Relaxed crystal structures

MnV2O6 (C2/c), relaxed in r2SCAN+U:
{"group": "C2/c", "cell": {"a": 10.136, "b": 9.137, "c": 5.835, "beta": 110.81}, "sites": [["Mn", "4e", 0, 0.9104, 0.25], ["V", "8f", 0.2984, 0.0884, 0.256], ["O", "8f", 0.1206, 0.0765, 0.141], ["O", "8f", 0.3513, 0.26, 0.2789], ["O", "8f", 0.3607, 0.9952, 0.0485]]}

Mg3V2O8 (P21/c), relaxed in r2SCAN+U:
{"group": "P2_1/n", "cell": {"a": 7.875, "b": 8.284, "c": 5.382, "beta": 96.37}, "sites": [["Mg", "4e", 0.6013, 0.1414, 0.1045], ["Mg", "2d", 0, 0, 0.5], ["V", "4e", 0.1916, 0.1979, 0.0485], ["O", "4e", 0.0425, 0.1435, 0.812], ["O", "4e", 0.1093, 0.2011, 0.3314], ["O", "4e", 0.2562, 0.3789, 0.9342], ["O", "4e", 0.3589, 0.0648, 0.0658]]}

Mg3V2O8 (I-4), relaxed in r2SCAN+U:
{"group": "I-4", "cell": {"a": 6.858, "c": 18.879}, "sites": [["Mg", "8g", 0.2428, 0.2476, 0.1254], ["Mg", "4e", 0, 0, 0.225], ["Mg", "4f", 0, 0.5, 0.0252], ["Mg", "2b", 0, 0, 0.5], ["V", "2a", 0, 0, 0], ["V", "2c", 0, 0.5, 0.25], ["V", "8g", 0.6499, 0.2513, 0.1244], ["O", "8g", 0.0538, 0.21, 0.045], ["O", "8g", 0.0507, 0.2914, 0.2039], ["O", "8g", 0.4922, 0.3011, 0.1904], ["O", "8g", 0.4879, 0.2226, 0.0525], ["O", "8g", 0.231, 0.5387, 0.0987], ["O", "8g", 0.2252, 0.9553, 0.1457]]}
